Relaxed structures: Cs2PbF6

In Cs2PbF6, a fraction x of the Cs atoms was replaced by K. Every composition used one cell of 9 atoms with 2 of these sites, and the atoms and the lattice relaxed.

Cs2PbF6 (P-3m1), relaxed in HISS (our DFT code):
{"group": "P-3m1", "cell": {"a": 6.454, "c": 5.083}, "sites": [["Cs", "2d", "1/3", "2/3", 0.3033], ["F", "6i", 0.1538, 0.3076, 0.7795], ["Pb", "1a", 0, 0, 0]]}

Cs2PbF6 (P-3m1), relaxed in vdW-DF-C09 (SIESTA):
{"group": "P-3m1", "cell": {"a": 6.286, "c": 4.818}, "sites": [["Cs", "2d", "1/3", "2/3", 0.2804], ["F", "6i", 0.1642, 0.3284, 0.7641], ["Pb", "1a", 0, 0, 0]]}

CsKPbF6 (P3m1), relaxed in PBEsol (our DFT code):
{"group": "P3m1", "cell": {"a": 6.255, "c": 4.857}, "sites": [["Cs", "1c", "2/3", "1/3", 0.7075], ["F", "3d", 0.1639, 0.3278, 0.7648], ["F", "3d", 0.321, 0.1605, 0.228], ["K", "1b", "1/3", "2/3", 0.322], ["Pb", "1a", 0, 0, 0.9919]]}

CsKPbF6 (P3m1), relaxed in LDA (GPAW):
{"group": "P3m1", "cell": {"a": 6.078, "c": 4.613}, "sites": [["Cs", "1c", "2/3", "1/3", 0.7145], ["F", "3d", 0.1692, 0.3384, 0.7609], ["F", "3d", 0.3235, 0.1617, 0.2373], ["K", "1b", "1/3", "2/3", 0.3036], ["Pb", "1a", 0, 0, 0.9873]]}

CsKPbF6 (P3m1), relaxed in vdW-DF3-opt2 (Quantum ESPRESSO):
{"group": "P3m1", "cell": {"a": 6.247, "c": 4.778}, "sites": [["Cs", "1c", "2/3", "1/3", 0.7113], ["F", "3d", 0.1669, 0.3337, 0.7647], ["F", "3d", 0.3219, 0.1609, 0.234], ["K", "1b", "1/3", "2/3", 0.3022], ["Pb", "1a", 0, 0, 0.9905]]}

CsKPbF6 (P3m1), relaxed in HISS (our DFT code):
{"group": "P3m1", "cell": {"a": 6.295, "c": 4.935}, "sites": [["Cs", "1c", "2/3", "1/3", 0.6998], ["F", "3d", 0.1581, 0.3162, 0.7649], ["F", "3d", 0.3134, 0.1567, 0.2202], ["K", "1b", "1/3", "2/3", 0.353], ["Pb", "1a", 0, 0, 0.992]]}

CsKPbF6 (P3m1), relaxed in vdW-DF-C09 (SIESTA):
{"group": "P3m1", "cell": {"a": 6.162, "c": 4.636}, "sites": [["Cs", "1c", "2/3", "1/3", 0.7241], ["F", "3d", 0.1733, 0.3467, 0.7624], ["F", "3d", 0.3277, 0.1638, 0.2429], ["K", "1b", "1/3", "2/3", 0.2738], ["Pb", "1a", 0, 0, 0.9863]]}

K2PbF6 (P-3m1), unstable to distortion according to a learned potential, relaxed in HSE06 (our DFT code):
{"group": "P-3m1", "cell": {"a": 6.091, "c": 4.695}, "sites": [["F", "6i", 0.1654, 0.3308, 0.7654], ["K", "2d", "1/3", "2/3", 0.3052], ["Pb", "1a", 0, 0, 0]]}

K2PbF6 (P-3m1), unstable to distortion according to a learned potential, relaxed in PBEsol (our DFT code):
{"group": "P-3m1", "cell": {"a": 6.049, "c": 4.597}, "sites": [["F", "6i", 0.1691, 0.3382, 0.762], ["K", "2d", "1/3", "2/3", 0.292], ["Pb", "1a", 0, 0, 0]]}

K2PbF6 (P-3m1), unstable to distortion according to a learned potential, relaxed in r2SCAN (our DFT code):
{"group": "P-3m1", "cell": {"a": 6.019, "c": 4.564}, "sites": [["F", "6i", 0.1692, 0.3384, 0.7608], ["K", "2d", "1/3", "2/3", 0.2902], ["Pb", "1a", 0, 0, 0]]}

K2PbF6 (P-3m1), unstable to distortion according to a learned potential, relaxed in LDA (GPAW):
{"group": "P-3m1", "cell": {"a": 5.858, "c": 4.374}, "sites": [["F", "6i", 0.1731, 0.3461, 0.7557], ["K", "2d", "1/3", "2/3", 0.2817], ["Pb", "1a", 0, 0, 0]]}

K2PbF6 (P-3m1), unstable to distortion according to a learned potential, relaxed in HISS (our DFT code):
{"group": "P-3m1", "cell": {"a": 6.056, "c": 4.673}, "sites": [["F", "6i", 0.1647, 0.3294, 0.7652], ["K", "2d", "1/3", "2/3", 0.309], ["Pb", "1a", 0, 0, 0]]}

K2PbF6 (P-3m1), unstable to distortion according to a learned potential, relaxed in vdW-DF-C09 (SIESTA):
{"group": "P-3m1", "cell": {"a": 5.981, "c": 4.429}, "sites": [["F", "6i", 0.1749, 0.3497, 0.7543], ["K", "2d", "1/3", "2/3", 0.2694], ["Pb", "1a", 0, 0, 0]]}
